Relaxed structures: R-3m SrCN2(11-20) on R-3c Al2O3(01-12)

2 cells of SrCN2(11-20) on 3 of Al2O3(01-12), with [1-100] along [20-2-1]; the film is strained by +4.9% and +0.7% in the plane and −3.7% along its normal. The learned potential PET-MAD placed the film on the substrate, for up to three pairs of terminations. DFT then relaxed up to 6 Å on each side of the interface, with the rest of the substrate held and the rest of the film rigid, and the same atoms of each slab alone.

The interface (60 Al, 20 C, 40 N, 90 O and 20 Sr atoms), relaxed in r2SCAN+rVV10:
230
Lattice="4.7491 5.1145 0 -9.4981 5.1145 0 0 0 50.4" pbc="T T F"
O -1.608 1.017 7.686
O -5.515 3.575 7.687
O -0.766 3.575 7.687
O -6.357 6.132 7.686
O -1.608 6.132 7.686
O -5.515 8.689 7.687
Al -0.135 0.123 8.095
Al -2.239 2.68 8.095
Al -4.884 5.237 8.095
Al -0.135 5.237 8.095
Al -6.988 7.795 8.095
Al -2.239 7.795 8.095
O 0.93 1.597 8.6
O -3.304 4.154 8.601
O 1.445 4.154 8.601
O -3.819 6.712 8.6
O 0.93 6.712 8.6
O -3.304 9.268 8.601
Al -4.731 3.032 9.377
Al 0.019 3.032 9.377
Al -7.141 5.589 9.376
Al -2.392 5.589 9.376
Al 2.357 5.589 9.376
Al -4.731 8.146 9.377
O -1.639 2.291 9.825
O -5.484 4.849 9.826
O -0.735 4.849 9.826
O 4.014 4.849 9.826
O -6.388 7.406 9.825
O -1.639 7.406 9.825
O -4.013 3.118 11.102
O 0.736 3.118 11.102
O -7.86 5.676 11.102
O -3.111 5.676 11.102
O 1.638 5.676 11.102
O -4.013 8.232 11.102
Al -2.373 2.348 11.488
Al -4.75 4.905 11.489
Al -0.001 4.905 11.489
Al -7.122 7.462 11.488
Al -2.373 7.463 11.488
Al -4.75 10.02 11.489
O -0.92 1.233 12.195
O -6.203 3.791 12.195
O -1.454 3.791 12.195
O 3.295 3.791 12.195
O -5.669 6.348 12.195
O -0.92 6.348 12.195
Al -4.749 2.676 12.903
Al 0 2.676 12.903
Al -7.124 5.233 12.903
Al -2.375 5.233 12.903
Al 2.375 5.233 12.903
Al -4.749 7.79 12.903
O -3.102 1.909 13.259
O 1.647 1.909 13.259
O -4.022 4.466 13.259
O 0.727 4.466 13.259
O -3.102 7.023 13.259
O -4.022 9.58 13.259
O -0.727 2.763 14.604
O -6.396 5.32 14.604
O -1.647 5.32 14.604
O 3.102 5.32 14.604
O -5.476 7.878 14.604
O -0.727 7.878 14.604
Al -2.374 1.996 14.959
Al -4.749 4.553 14.959
Al 0 4.553 14.959
Al -7.124 7.11 14.959
Al -2.374 7.11 14.959
Al -4.749 9.668 14.959
O -3.295 3.438 15.667
O 1.454 3.438 15.667
O -8.578 5.995 15.667
O -3.829 5.995 15.667
O 0.92 5.995 15.667
O -3.295 8.553 15.667
Al 0 2.323 16.375
Al -7.124 4.881 16.375
Al -2.374 4.881 16.375
Al 2.374 4.881 16.375
Al -4.749 7.438 16.375
Al 0 7.438 16.375
O -1.647 1.556 16.731
O -5.476 4.113 16.731
O -0.727 4.113 16.731
O -6.396 6.671 16.731
O -1.647 6.671 16.731
O -5.476 9.228 16.731
O -4.022 2.411 18.076
O 0.727 2.411 18.076
O -7.851 4.968 18.076
O -3.102 4.968 18.076
O 1.647 4.968 18.076
O -4.022 7.525 18.076
Al -2.375 1.643 18.431
Al -4.749 4.201 18.431
Al 0 4.201 18.431
Al -7.124 6.758 18.431
Al -2.374 6.758 18.431
Al -4.749 9.315 18.431
O -0.923 0.53 19.114
O -1.456 3.086 19.129
O -5.67 5.638 19.128
O -0.921 5.643 19.134
O -6.203 8.199 19.116
O -1.453 8.201 19.126
Al 0 1.964 19.848
Al -7.11 4.525 19.848
Al 2.36 4.524 19.813
Al -4.749 7.079 19.826
Al 0.001 7.09 19.837
Al -2.372 4.521 19.86
O 0.729 3.749 20.237
O -4.022 3.767 20.239
O -7.858 6.3 20.224
O -3.113 6.309 20.237
O 1.641 6.322 20.231
O -4.006 8.869 20.213
O 3.147 4.599 21.442
O -0.718 2.011 21.523
O -1.678 4.569 21.544
O -5.511 7.14 21.475
O -0.734 7.17 21.494
O -6.408 4.586 21.555
Al -2.351 1.335 21.934
Al -7.156 6.342 21.949
Al -4.694 9.004 21.907
Al -0.066 3.758 21.971
Al -4.742 3.873 21.964
Al -2.37 6.352 21.954
O 1.458 2.675 22.714
O 0.917 5.226 22.696
O -8.555 5.277 22.722
O -3.319 7.824 22.682
O -3.311 2.708 22.758
O -3.836 5.293 22.789
Al 2.476 4.129 23.03
Al -4.87 6.824 23.141
Al -0.094 6.754 23.159
Al -7.091 4.154 23.407
Al -0.074 1.582 23.512
Al -2.255 4.225 23.509
O 3.06 5.825 23.622
O -1.567 5.94 23.594
O -5.533 8.467 23.604
O -5.494 3.319 23.691
O -0.746 3.266 23.666
O -6.276 5.88 23.694
N 0.352 1.005 25.434
N -7.67 4.151 25.4
N -2.58 4.375 25.477
C -8.418 5.127 25.463
Sr -5.048 4.781 25.622
Sr 2.223 5.357 25.845
C -1.456 4.677 25.918
N -0.355 4.981 26.343
Sr -2.388 7.315 27.315
N 2.643 3.333 27.418
N -5.044 6.767 27.397
C -5.946 7.61 27.402
Sr 0.005 2.615 27.482
N -4.692 3.109 27.595
N -2.572 1.863 27.743
C -3.632 2.489 27.67
N -7.406 4.138 29.237
N 0.23 0.648 29.314
C -8.339 4.948 29.273
Sr -4.84 4.983 29.399
C -1.224 4.988 29.447
N -2.243 5.683 29.363
N -0.208 4.296 29.53
Sr 2.385 5.006 29.467
N -2.563 1.735 31.306
C -3.59 2.42 31.305
Sr -0.03 2.418 31.305
N -4.62 3.101 31.307
N 2.504 3.101 31.307
N -4.938 6.849 31.306
C -5.964 7.535 31.305
Sr -2.405 7.532 31.305
N 0.129 0.544 33.21
N -7.312 4.292 33.209
N -0.189 4.292 33.209
C -8.339 4.977 33.208
Sr -4.779 4.975 33.209
C -1.215 4.977 33.208
Sr 2.345 4.975 33.209
N -2.245 5.658 33.21
N -2.563 1.735 35.112
C -3.59 2.42 35.111
Sr -0.03 2.418 35.112
N -4.62 3.101 35.113
N 2.504 3.101 35.113
N -4.938 6.849 35.112
C -5.964 7.535 35.111
Sr -2.405 7.532 35.112
N 0.129 0.544 37.017
N -7.312 4.292 37.016
N -0.189 4.292 37.016
C -8.339 4.977 37.015
Sr -4.779 4.975 37.016
C -1.215 4.977 37.015
Sr 2.345 4.975 37.016
N -2.245 5.658 37.017
Sr -0.031 2.418 38.904
Sr -2.406 7.533 38.904
N -2.61 1.674 38.954
C -3.593 2.42 38.957
N -4.577 3.164 38.953
N 2.547 3.164 38.953
N -4.984 6.788 38.954
C -5.968 7.534 38.957
N 0.173 0.601 40.884
N -7.359 4.235 40.888
N -0.236 4.235 40.888
C -8.342 4.975 40.881
C -1.218 4.975 40.881
N -2.201 5.716 40.884
Sr -4.78 4.979 40.98
Sr 2.344 4.979 40.98
N -2.476 1.89 42.648
Sr -0.025 2.415 42.637
N -4.697 2.953 42.647
N 2.427 2.953 42.647
N -4.85 7.005 42.648
Sr -2.399 7.53 42.637
C -3.586 2.422 42.664
C -5.96 7.537 42.664

The strained slab of R-3m SrCN2(11-20) alone (20 C, 40 N and 20 Sr atoms), relaxed in r2SCAN+rVV10:
80
Lattice="4.7491 5.1145 0 -9.4981 5.1145 0 0 0 30.24" pbc="T T F"
N 0.039 0.404 6.672
N -7.224 4.48 6.672
N -0.101 4.479 6.672
C -8.342 4.999 6.665
Sr -4.779 4.996 6.663
C -1.218 5 6.665
Sr 2.344 4.995 6.663
N -2.335 5.52 6.671
Sr -0.034 2.441 8.334
Sr -2.408 7.556 8.333
N -2.616 1.691 8.414
C -3.595 2.439 8.417
N -4.574 3.187 8.415
N 2.55 3.187 8.415
N -4.99 6.806 8.414
C -5.969 7.554 8.418
N 0.17 0.631 10.346
N -7.361 4.25 10.347
N -0.238 4.249 10.347
C -8.345 4.997 10.345
C -1.221 4.997 10.345
N -2.204 5.746 10.346
Sr -4.783 4.997 10.382
Sr 2.341 4.997 10.382
N -2.567 1.756 12.265
C -3.593 2.442 12.264
Sr -0.033 2.439 12.264
N -4.623 3.123 12.266
N 2.501 3.123 12.266
N -4.941 6.871 12.265
C -5.968 7.556 12.264
Sr -2.408 7.554 12.264
N 0.126 0.566 14.169
N -7.316 4.313 14.168
N -0.192 4.313 14.168
C -8.342 4.999 14.167
Sr -4.782 4.997 14.168
C -1.219 4.999 14.167
Sr 2.341 4.997 14.168
N -2.248 5.68 14.169
N -2.567 1.756 16.072
C -3.593 2.442 16.071
Sr -0.033 2.439 16.071
N -4.623 3.123 16.073
N 2.501 3.123 16.073
N -4.941 6.871 16.072
C -5.968 7.556 16.071
Sr -2.408 7.554 16.071
N 0.126 0.566 17.976
N -7.316 4.313 17.975
N -0.192 4.313 17.975
C -8.342 4.999 17.974
Sr -4.782 4.997 17.975
C -1.219 4.999 17.974
Sr 2.341 4.997 17.975
N -2.248 5.68 17.976
N -2.613 1.696 19.913
C -3.596 2.441 19.917
Sr -0.034 2.44 19.863
N -4.58 3.186 19.912
N 2.544 3.186 19.912
N -4.988 6.81 19.913
C -5.971 7.556 19.917
Sr -2.409 7.554 19.863
N 0.17 0.623 21.843
N -7.362 4.257 21.847
N -0.239 4.257 21.847
C -8.345 4.997 21.84
C -1.222 4.997 21.84
N -2.205 5.737 21.843
Sr -4.783 5 21.939
Sr 2.34 5 21.939
N -2.479 1.912 23.607
C -3.589 2.444 23.624
Sr -0.028 2.437 23.596
N -4.7 2.975 23.607
N 2.423 2.975 23.607
N -4.854 7.026 23.607
C -5.964 7.558 23.624
Sr -2.402 7.551 23.596
